Relaxed structures from a DFT study of Ga on Pt's site at the intrinsic stacking fault on (111) in Pt (Fm-3m)

They can include metastable forms and reference structures, such as a clean host or a free molecule. Learned potentials proposed many of the starting structures, and made any amorphous part.

A guest at one site (GaPt131), relaxed in r2SCAN:
132
Lattice="8.3613 -4.8274 0 0 9.6548 0 0 0 25.1164" pbc="T T T"
Pt 5.576 -3.219 2.236
Pt 1.394 -0.802 2.248
Pt 4.18 -0.804 2.241
Pt 6.97 -0.805 2.236
Pt 0.002 1.608 2.248
Pt 2.785 1.608 2.248
Pt 5.572 1.608 2.236
Pt 1.394 4.022 2.241
Pt 4.179 4.022 2.236
Pt 6.969 4.023 2.241
Pt 0 6.439 2.236
Pt 2.787 6.439 2.236
Pt 6.971 -4.023 4.524
Pt 2.785 -1.606 4.524
Pt 5.571 -1.607 4.507
Pt 1.394 0.805 4.546
Pt 4.177 0.805 4.524
Pt 6.968 0.805 4.51
Pt 0.002 3.215 4.524
Pt 2.786 3.215 4.524
Pt 5.577 3.22 4.507
Pt 1.394 5.629 4.507
Pt 4.181 5.632 4.51
Pt 0.002 8.049 4.524
Pt 4.185 -2.415 6.785
Pt 6.969 -2.414 6.788
Pt 0 0 6.825
Pt 2.787 0 6.825
Pt 5.578 -0.003 6.785
Pt 1.394 2.413 6.825
Pt 4.179 2.413 6.788
Pt 6.963 2.412 6.785
Pt 0.001 4.832 6.785
Pt 2.786 4.832 6.785
Pt 5.571 4.824 6.785
Pt 1.394 7.243 6.788
Pt 1.394 -0.783 9.111
Pt 4.204 -0.818 9.059
Pt 6.988 -0.811 9.056
Pt 0.018 1.599 9.111
Pt 2.769 1.599 9.111
Pt 5.558 1.595 9.056
Pt 8.357 1.63 9.056
Pt 1.394 4.05 9.059
Pt 4.16 4.016 9.056
Pt 6.944 4.009 9.059
Pt 5.59 6.422 9.056
Pt 2.792 6.458 9.056
Pt 5.589 -1.618 11.349
Pt 6.968 0.805 11.344
Pt 5.559 3.21 11.349
Pt 1.394 5.649 11.349
Pt 4.181 5.632 11.344
Pt 7.001 -4.036 11.357
Pt 2.782 -1.574 11.357
Ga 1.394 0.805 11.4
Pt 4.148 0.791 11.357
Pt 0.028 3.196 11.357
Pt 2.759 3.196 11.357
Pt 0.005 8.081 11.357
Pt 8.359 -3.217 13.647
Pt 2.79 1.611 13.647
Pt 1.394 8.847 13.647
Pt 4.191 -0.811 13.682
Pt 6.973 -0.803 13.678
Pt 5.572 1.604 13.678
Pt 8.358 1.613 13.678
Pt 1.394 4.035 13.682
Pt 4.175 4.024 13.678
Pt 6.957 4.017 13.682
Pt 2.791 6.441 13.678
Pt 5.576 6.431 13.678
Pt 6.971 -4.026 15.977
Pt 2.788 -1.604 15.977
Pt 5.578 -1.612 15.981
Pt 1.394 0.805 15.957
Pt 4.177 0.802 15.977
Pt 6.968 0.805 15.983
Pt 0.004 3.217 15.977
Pt 2.783 3.217 15.977
Pt 5.57 3.216 15.981
Pt 1.394 5.637 15.981
Pt 4.181 5.632 15.983
Pt -0.001 8.05 15.977
Pt 6.969 -2.415 18.246
Pt 0.001 0.001 18.242
Pt 2.786 0.001 18.242
Pt 1.394 2.413 18.242
Pt 4.179 2.413 18.246
Pt 1.394 7.243 18.246
Pt 4.182 -2.414 18.25
Pt 5.575 -0.001 18.25
Pt 6.966 2.413 18.25
Pt 0 4.829 18.25
Pt 2.787 4.829 18.25
Pt 5.573 4.826 18.25
Pt 5.576 -3.219 20.522
Pt 1.394 -0.804 20.519
Pt 4.181 -0.805 20.522
Pt 6.969 -0.806 20.522
Pt 0.001 1.609 20.519
Pt 2.786 1.609 20.519
Pt 5.573 1.608 20.522
Pt 1.394 4.023 20.522
Pt 4.179 4.022 20.522
Pt 6.968 4.023 20.522
Pt 0 6.438 20.522
Pt 2.787 6.438 20.522
Pt 6.969 -4.024 22.801
Pt 2.787 -1.607 22.801
Pt 5.575 -1.61 22.799
Pt 1.394 0.805 22.803
Pt 4.179 0.804 22.801
Pt 6.968 0.805 22.798
Pt 0.001 3.217 22.801
Pt 2.786 3.217 22.801
Pt 5.573 3.218 22.799
Pt 1.394 5.633 22.799
Pt 4.181 5.632 22.798
Pt 0 8.047 22.801
Pt 4.181 -2.414 25.076
Pt 6.969 -2.414 25.078
Pt 0 0 25.084
Pt 2.787 0 25.084
Pt 5.574 0 25.076
Pt 1.394 2.413 25.084
Pt 4.179 2.413 25.078
Pt 6.967 2.414 25.076
Pt 0 4.828 25.076
Pt 2.787 4.828 25.076
Pt 5.574 4.827 25.076
Pt 1.394 7.243 25.078

A guest at one site (GaPt131), relaxed in r2SCAN:
132
Lattice="8.3613 -4.8274 0 0 9.6548 0 0 0 25.1164" pbc="T T T"
Pt 5.574 -3.218 2.235
Pt 1.396 -0.802 2.245
Pt 4.178 -0.802 2.245
Pt 6.964 -0.802 2.231
Pt 0.003 1.61 2.245
Pt 5.571 1.61 2.245
Pt 1.394 4.02 2.245
Pt 4.18 4.02 2.245
Pt 6.971 4.025 2.231
Pt 0 6.437 2.235
Pt 2.787 6.432 2.231
Pt 2.787 1.609 2.265
Pt 5.579 -1.611 4.515
Pt 8.36 -1.608 4.516
Pt 1.393 0.804 4.547
Pt 4.181 0.804 4.547
Pt 6.972 0.801 4.515
Pt 2.787 3.219 4.547
Pt 5.575 3.219 4.516
Pt 8.357 3.216 4.515
Pt 1.394 5.637 4.515
Pt 4.18 5.637 4.515
Pt 6.964 5.629 4.515
Pt 2.787 8.044 4.516
Pt 4.185 -2.389 6.793
Pt 6.987 -2.43 6.793
Pt 2.787 0.026 6.833
Pt 5.596 -0.013 6.79
Pt 1.416 2.401 6.833
Pt 4.158 2.401 6.833
Pt 6.949 2.397 6.793
Pt 0.024 4.819 6.793
Pt 5.55 4.819 6.793
Pt 8.339 4.815 6.79
Pt 2.787 4.853 6.79
Pt 1.389 7.266 6.793
Pt 5.574 -3.218 9.047
Pt 6.975 -0.809 9.05
Pt 6.961 4.019 9.05
Pt 0 6.437 9.047
Pt 2.787 6.445 9.05
Pt 1.406 -0.775 9.057
Pt 4.168 -0.775 9.057
Pt 0.032 1.605 9.057
Ga 2.787 1.609 9.108
Pt 5.542 1.605 9.057
Pt 1.413 3.997 9.057
Pt 4.161 3.997 9.057
Pt 6.976 -4.012 11.343
Pt 5.561 -1.608 11.343
Pt 1.397 0.806 11.328
Pt 4.178 0.806 11.328
Pt 6.96 0.815 11.343
Pt 2.787 3.215 11.328
Pt 1.388 5.62 11.343
Pt 4.186 5.62 11.343
Pt 0.013 8.047 11.343
Pt 8.348 -1.602 11.355
Pt 5.587 3.226 11.355
Pt 2.787 8.031 11.355
Pt 5.574 -3.218 13.676
Pt 1.395 -0.805 13.682
Pt 4.179 -0.805 13.682
Pt 6.965 -0.803 13.679
Pt 0 1.611 13.682
Pt 2.787 1.609 13.666
Pt 5.574 1.611 13.682
Pt 1.392 4.022 13.682
Pt 4.182 4.022 13.682
Pt 6.97 4.024 13.679
Pt 0 6.437 13.676
Pt 2.787 6.434 13.679
Pt 6.97 -4.021 15.979
Pt 5.571 -1.608 15.979
Pt 8.358 -1.608 15.984
Pt 1.396 0.806 15.978
Pt 4.178 0.806 15.978
Pt 6.965 0.807 15.979
Pt 2.787 3.215 15.978
Pt 5.577 3.22 15.984
Pt 1.393 5.629 15.979
Pt 4.181 5.629 15.979
Pt 0.003 8.047 15.979
Pt 2.787 8.042 15.984
Pt 4.181 -2.414 18.248
Pt 6.968 -2.414 18.248
Pt 0 0 18.25
Pt 2.787 0 18.249
Pt 5.574 0 18.25
Pt 1.394 2.414 18.249
Pt 4.18 2.414 18.249
Pt 6.968 2.414 18.248
Pt 0 4.828 18.248
Pt 2.787 4.827 18.25
Pt 5.574 4.828 18.248
Pt 1.393 7.241 18.248
Pt 5.574 -3.218 20.519
Pt 1.393 -0.803 20.524
Pt 4.181 -0.803 20.524
Pt 6.969 -0.806 20.521
Pt 0.001 1.608 20.524
Pt 2.787 1.609 20.526
Pt 5.573 1.608 20.524
Pt 1.395 4.023 20.524
Pt 4.179 4.023 20.524
Pt 6.966 4.022 20.521
Pt 0 6.437 20.519
Pt 2.787 6.439 20.521
Pt 2.787 -1.608 22.8
Pt 5.575 -1.609 22.799
Pt 1.393 0.805 22.807
Pt 4.181 0.805 22.807
Pt 6.968 0.804 22.799
Pt 0.001 3.218 22.8
Pt 2.787 3.218 22.807
Pt 5.573 3.218 22.8
Pt 8.36 3.218 22.799
Pt 1.394 5.633 22.799
Pt 4.18 5.633 22.799
Pt 6.967 5.631 22.799
Pt 4.181 -2.412 25.076
Pt 6.969 -2.415 25.076
Pt 0 0 25.08
Pt 2.787 0.002 25.086
Pt 5.574 0 25.08
Pt 1.395 2.413 25.086
Pt 4.179 2.413 25.086
Pt 6.967 2.412 25.076
Pt 0.002 4.827 25.076
Pt 2.787 4.827 25.08
Pt 5.572 4.827 25.076
Pt 1.393 7.243 25.076

A guest at one site (GaPt131), relaxed in r2SCAN:
132
Lattice="8.3613 -4.8274 0 0 9.6548 0 0 0 25.1164" pbc="T T T"
Pt 5.571 -3.216 2.239
Pt 4.184 -0.806 2.239
Pt 6.968 -0.801 2.239
Pt 2.791 1.611 2.239
Pt 5.571 1.607 2.239
Pt 1.393 4.026 2.239
Pt 4.178 4.021 2.239
Pt 0 6.432 2.239
Pt 2.79 6.435 2.239
Pt 1.394 -0.805 2.266
Pt 0 1.61 2.266
Pt 6.967 4.022 2.266
Pt 2.808 -1.621 4.518
Pt 5.595 -1.616 4.524
Pt 4.165 0.79 4.524
Pt 6.963 0.825 4.524
Pt 0 3.242 4.518
Pt 2.767 3.212 4.524
Pt 5.554 3.206 4.518
Pt 4.196 5.617 4.524
Pt 1.398 5.653 4.524
Pt 6.986 -4.034 4.554
Pt 1.375 0.794 4.554
Pt 0 8.067 4.554
Pt 4.18 -2.413 6.79
Pt 6.983 -2.441 6.789
Ga 0 0 6.79
Pt 2.755 0 6.789
Pt 5.574 0 6.79
Pt 1.378 2.386 6.789
Pt 4.181 2.414 6.79
Pt 6.984 2.441 6.789
Pt 0 4.827 6.79
Pt 2.787 4.827 6.79
Pt 5.606 4.828 6.789
Pt 1.377 7.268 6.789
Pt 1.374 -0.793 9.017
Pt 4.164 -0.79 9.049
Pt 6.963 -0.826 9.049
Pt 0 1.587 9.017
Pt 5.595 1.616 9.049
Pt 1.398 4.001 9.049
Pt 4.197 4.038 9.049
Pt 6.987 4.034 9.017
Pt 2.766 6.443 9.049
Pt 5.553 -3.206 9.054
Pt 2.808 1.621 9.054
Pt 0 6.412 9.054
Pt 6.97 -4.024 11.326
Pt 1.391 0.803 11.326
Pt 0 8.048 11.326
Pt 2.803 -1.618 11.355
Pt 5.582 -1.609 11.356
Pt 4.177 0.798 11.356
Pt 6.964 0.812 11.356
Pt 0 3.237 11.355
Pt 2.779 3.218 11.356
Pt 5.558 3.209 11.355
Pt 1.398 5.639 11.356
Pt 4.185 5.625 11.356
Pt 5.577 -3.22 13.68
Pt 1.392 -0.804 13.668
Pt 4.182 -0.806 13.689
Pt 6.969 -0.803 13.689
Pt 0 1.608 13.668
Pt 2.784 1.607 13.68
Pt 5.572 1.609 13.689
Pt 1.393 4.025 13.689
Pt 4.179 4.021 13.689
Pt 6.969 4.023 13.668
Pt 0 6.44 13.68
Pt 2.789 6.436 13.689
Pt 6.968 -4.023 15.978
Pt 2.783 -1.607 15.982
Pt 5.573 -1.61 15.985
Pt 1.393 0.804 15.978
Pt 4.181 0.806 15.985
Pt 6.969 0.803 15.985
Pt 0 3.213 15.982
Pt 2.789 3.218 15.985
Pt 5.579 3.221 15.982
Pt 1.392 5.631 15.985
Pt 4.18 5.634 15.985
Pt 0 8.046 15.978
Pt 4.18 -2.414 18.25
Pt 0 0 18.249
Pt 4.181 2.414 18.25
Pt 0 4.827 18.25
Pt 6.969 -2.415 18.251
Pt 2.786 0 18.251
Pt 5.574 0 18.251
Pt 1.393 2.412 18.251
Pt 6.969 2.415 18.251
Pt 2.787 4.827 18.251
Pt 5.576 4.827 18.251
Pt 1.393 7.242 18.251
Pt 5.575 -3.219 20.523
Pt 1.393 -0.804 20.528
Pt 4.181 -0.805 20.522
Pt 6.968 -0.804 20.522
Pt 0 1.609 20.528
Pt 2.787 1.609 20.523
Pt 5.574 1.609 20.522
Pt 1.393 4.023 20.522
Pt 4.181 4.022 20.522
Pt 6.968 4.023 20.528
Pt 0 6.437 20.523
Pt 2.788 6.437 20.522
Pt 6.969 -4.023 22.808
Pt 2.787 -1.609 22.804
Pt 5.576 -1.609 22.8
Pt 1.393 0.804 22.808
Pt 4.18 0.803 22.8
Pt 6.967 0.806 22.8
Pt 0 3.218 22.804
Pt 2.786 3.218 22.8
Pt 5.574 3.218 22.804
Pt 1.394 5.633 22.8
Pt 4.182 5.631 22.8
Pt 0 8.047 22.808
Pt 4.177 -2.412 25.072
Pt 6.968 -2.417 25.084
Pt 0 0 25.1
Pt 2.784 0.001 25.084
Pt 5.574 0 25.077
Pt 1.393 2.411 25.084
Pt 4.184 2.416 25.072
Pt 6.97 2.416 25.084
Pt 0 4.823 25.072
Pt 2.787 4.827 25.077
Pt 5.577 4.828 25.084
Pt 1.391 7.243 25.084

A guest at one site (GaPt131), relaxed in r2SCAN:
132
Lattice="8.3613 -4.8274 0 0 9.6548 0 0 0 25.1164" pbc="T T T"
Pt 2.787 0.021 0
Pt 1.411 2.403 0
Pt 4.163 2.403 0
Pt 5.574 -3.218 2.239
Pt 1.409 -0.777 2.238
Pt 4.165 -0.777 2.238
Pt 6.968 -0.805 2.238
Pt 0.031 1.609 2.238
Ga 2.787 1.609 2.238
Pt 5.543 1.609 2.238
Pt 1.409 3.996 2.238
Pt 4.165 3.996 2.238
Pt 6.968 4.023 2.238
Pt 0 6.437 2.239
Pt 2.787 6.436 2.238
Pt 6.984 -4.008 4.509
Pt 5.553 -1.603 4.509
Pt 8.34 -1.597 4.515
Pt 1.412 0.815 4.478
Pt 4.162 0.815 4.478
Pt 6.951 0.82 4.509
Pt 2.787 3.197 4.478
Pt 5.595 3.231 4.515
Pt 1.389 5.61 4.509
Pt 4.186 5.61 4.509
Pt 2.787 8.021 4.515
Pt 0.021 8.052 4.509
Pt 6.964 -2.411 6.789
Pt 2.787 0 6.762
Pt 5.576 -0.001 6.788
Pt 8.357 0.002 6.789
Pt 1.393 2.414 6.762
Pt 4.181 2.414 6.762
Pt 6.971 2.416 6.789
Pt 2.787 4.829 6.788
Pt 5.578 4.829 6.789
Pt 8.36 4.827 6.788
Pt 1.394 7.237 6.789
Pt 4.18 7.237 6.789
Pt 1.394 -0.801 9.05
Pt 4.18 -0.801 9.05
Pt 0.003 1.608 9.05
Pt 2.787 1.609 9.036
Pt 5.571 1.608 9.05
Pt 1.396 4.021 9.05
Pt 4.178 4.021 9.05
Pt 5.574 -3.218 9.057
Pt 6.972 -0.807 9.061
Pt 6.964 4.02 9.061
Pt 0 6.437 9.057
Pt 2.787 6.441 9.061
Pt 1.393 0.804 11.35
Pt 4.181 0.804 11.35
Pt 2.787 3.218 11.35
Pt 2.787 -1.607 11.353
Pt 5.576 -1.609 11.355
Pt 6.969 0.803 11.355
Pt 0.001 3.217 11.353
Pt 5.573 3.217 11.353
Pt 8.36 3.218 11.355
Pt 1.394 5.633 11.355
Pt 4.18 5.633 11.355
Pt 6.967 5.631 11.355
Pt 5.574 -3.218 13.685
Pt 1.395 -0.804 13.685
Pt 4.179 -0.804 13.685
Pt 6.966 -0.804 13.685
Pt 0.001 1.61 13.685
Pt 2.787 1.609 13.684
Pt 5.573 1.61 13.685
Pt 1.393 4.021 13.685
Pt 4.181 4.021 13.685
Pt 6.969 4.024 13.685
Pt 0 6.437 13.685
Pt 2.787 6.435 13.685
Pt 6.969 -4.022 15.983
Pt 2.787 -1.61 15.984
Pt 5.573 -1.608 15.983
Pt 1.395 0.805 15.989
Pt 4.179 0.805 15.989
Pt 6.966 0.805 15.983
Pt -0.001 3.219 15.984
Pt 2.787 3.217 15.989
Pt 5.575 3.219 15.984
Pt 1.394 5.631 15.983
Pt 4.181 5.631 15.983
Pt 0.001 8.046 15.983
Pt 4.181 -2.412 18.25
Pt 6.969 -2.415 18.25
Pt 6.967 2.413 18.25
Pt 0.001 4.827 18.25
Pt 5.573 4.827 18.25
Pt 1.393 7.242 18.25
Pt 0 0 18.253
Pt 2.787 0.001 18.258
Pt 5.574 0 18.253
Pt 1.395 2.413 18.258
Pt 4.18 2.413 18.258
Pt 2.787 4.827 18.253
Pt 5.574 -3.218 20.522
Pt 1.396 -0.802 20.53
Pt 4.179 -0.802 20.53
Pt 6.964 -0.803 20.518
Pt 0.003 1.61 20.53
Pt 2.787 1.609 20.546
Pt 5.571 1.61 20.53
Pt 1.395 4.02 20.53
Pt 4.18 4.02 20.53
Pt 6.971 4.025 20.518
Pt 0 6.437 20.522
Pt 2.787 6.433 20.518
Pt 5.578 -1.611 22.801
Pt 8.359 -1.608 22.801
Pt 1.393 0.804 22.828
Pt 4.181 0.804 22.828
Pt 6.971 0.802 22.801
Pt 2.787 3.219 22.828
Pt 5.576 3.219 22.801
Pt 8.358 3.217 22.801
Pt 1.394 5.636 22.801
Pt 4.18 5.636 22.801
Pt 6.965 5.63 22.801
Pt 2.787 8.043 22.801
Pt 4.186 -2.393 25.085
Pt 6.983 -2.429 25.085
Pt 5.595 -0.012 25.079
Pt 6.952 2.399 25.085
Pt 0.021 4.821 25.085
Pt 5.553 4.821 25.085
Pt 8.34 4.815 25.079
Pt 2.787 4.851 25.079
Pt 1.389 7.262 25.085

A guest at one site (GaPt131), relaxed in r2SCAN:
132
Lattice="8.3613 -4.8274 0 0 9.6548 0 0 0 25.1164" pbc="T T T"
Pt 5.554 -3.207 2.237
Pt 1.376 -0.794 2.201
Pt 4.165 -0.79 2.232
Pt 6.963 -0.825 2.232
Pt 0 1.588 2.201
Pt 2.807 1.621 2.237
Pt 5.594 1.615 2.232
Pt 1.398 4.002 2.232
Pt 4.196 4.037 2.232
Pt 6.986 4.033 2.201
Pt 0 6.414 2.237
Pt 2.767 6.443 2.232
Pt 6.967 -4.022 4.49
Pt 2.789 -1.61 4.516
Pt 5.57 -1.607 4.516
Pt 1.394 0.805 4.49
Pt 4.184 0.807 4.516
Pt 6.968 0.8 4.516
Pt 0 3.22 4.516
Pt 2.791 3.22 4.516
Pt 5.572 3.217 4.516
Pt 1.393 5.628 4.516
Pt 4.177 5.634 4.516
Pt 0 8.045 4.49
Pt 4.185 -2.416 6.795
Pt 6.97 -2.416 6.783
Pt 0 0 6.768
Pt 2.784 -0.001 6.783
Pt 5.574 0 6.79
Pt 1.391 2.412 6.783
Pt 4.177 2.411 6.795
Pt 6.968 2.417 6.783
Pt 0 4.832 6.795
Pt 2.787 4.827 6.79
Pt 5.577 4.826 6.783
Pt 1.393 7.244 6.783
Pt 1.393 -0.804 9.05
Pt 0 1.608 9.05
Pt 6.969 4.023 9.05
Pt 5.576 -3.219 9.054
Pt 4.18 -0.804 9.056
Pt 6.968 -0.805 9.056
Pt 2.785 1.608 9.054
Pt 5.575 1.61 9.056
Pt 1.394 4.022 9.056
Pt 4.181 4.023 9.056
Pt 0 6.438 9.054
Pt 2.786 6.437 9.056
Pt 6.969 -4.023 11.352
Pt 2.788 -1.61 11.356
Pt 5.575 -1.609 11.355
Pt 1.393 0.804 11.352
Pt 4.18 0.804 11.355
Pt 6.967 0.806 11.355
Pt 0 3.22 11.356
Pt 2.786 3.218 11.355
Pt 5.573 3.218 11.356
Pt 1.394 5.633 11.355
Pt 4.181 5.631 11.355
Pt 0 8.047 11.352
Pt 5.573 -3.218 13.684
Pt 1.393 -0.804 13.688
Pt 4.18 -0.804 13.685
Pt 6.967 -0.806 13.685
Pt 0 1.608 13.688
Pt 2.788 1.61 13.684
Pt 5.575 1.609 13.685
Pt 1.394 4.022 13.685
Pt 4.181 4.024 13.685
Pt 6.969 4.023 13.688
Pt 0 6.435 13.684
Pt 2.786 6.437 13.685
Pt 6.969 -4.023 15.99
Pt 2.785 -1.608 15.986
Pt 5.575 -1.61 15.984
Pt 1.393 0.804 15.99
Pt 4.18 0.804 15.984
Pt 6.968 0.805 15.984
Pt 0 3.216 15.986
Pt 2.786 3.218 15.984
Pt 5.576 3.219 15.986
Pt 1.394 5.633 15.984
Pt 4.181 5.632 15.984
Pt 0 8.047 15.99
Pt 4.177 -2.411 18.245
Pt 4.185 2.416 18.245
Pt 0 4.823 18.245
Pt 6.968 -2.417 18.257
Pt 0 0 18.272
Pt 2.784 0.001 18.257
Pt 5.574 0 18.25
Pt 1.393 2.411 18.257
Pt 6.97 2.416 18.257
Pt 2.787 4.827 18.25
Pt 5.577 4.828 18.257
Pt 1.391 7.243 18.257
Pt 5.572 -3.217 20.524
Pt 1.394 -0.805 20.55
Pt 4.184 -0.807 20.524
Pt 6.968 -0.8 20.524
Pt 0 1.61 20.55
Pt 2.789 1.61 20.524
Pt 5.57 1.607 20.524
Pt 1.393 4.027 20.524
Pt 4.177 4.02 20.524
Pt 6.967 4.022 20.55
Pt 0 6.434 20.524
Pt 2.791 6.435 20.524
Pt 6.986 -4.033 22.839
Pt 2.807 -1.621 22.803
Pt 5.594 -1.615 22.808
Pt 1.376 0.794 22.839
Pt 4.165 0.79 22.808
Pt 6.963 0.825 22.808
Pt 0 3.241 22.803
Pt 2.767 3.212 22.808
Pt 5.554 3.207 22.803
Pt 4.196 5.618 22.808
Pt 1.398 5.652 22.808
Pt 0 8.066 22.839
Pt 4.181 -2.414 25.078
Pt 6.984 -2.441 25.078
Ga 0 0 25.078
Pt 2.755 0 25.078
Pt 5.574 0 25.078
Pt 1.378 2.386 25.078
Pt 4.181 2.414 25.078
Pt 6.984 2.441 25.078
Pt 0 4.827 25.078
Pt 2.787 4.827 25.078
Pt 5.606 4.827 25.078
Pt 1.378 7.268 25.078
